Relaxed crystal structures

Ti5C4N (R-3m), relaxed in r2SCAN:
{"group": "R-3m", "cell": {"a": 3.049, "c": 37.266}, "sites": [["Ti", "3a", 0, 0, 0], ["Ti", "6c", 0, 0, 0.2006], ["Ti", "6c", 0, 0, 0.3996], ["C", "6c", 0, 0, 0.1011], ["C", "6c", 0, 0, 0.2997], ["N", "3b", 0, 0, 0.5]]}

La5Se4I (R-3m), relaxed in r2SCAN:
{"group": "R-3m", "cell": {"a": 4.314, "c": 55.286}, "sites": [["La", "3a", 0, 0, 0], ["La", "6c", 0, 0, 0.2078], ["La", "6c", 0, 0, 0.3978], ["Se", "6c", 0, 0, 0.0955], ["Se", "6c", 0, 0, 0.3013], ["I", "3b", 0, 0, 0.5]]}

Zr5C4N (R-3m), relaxed in r2SCAN:
{"group": "R-3m", "cell": {"a": 3.319, "c": 40.554}, "sites": [["Zr", "3a", 0, 0, 0], ["Zr", "6c", 0, 0, 0.2007], ["Zr", "6c", 0, 0, 0.3996], ["C", "6c", 0, 0, 0.1017], ["C", "6c", 0, 0, 0.2995], ["N", "3b", 0, 0, 0.5]]}
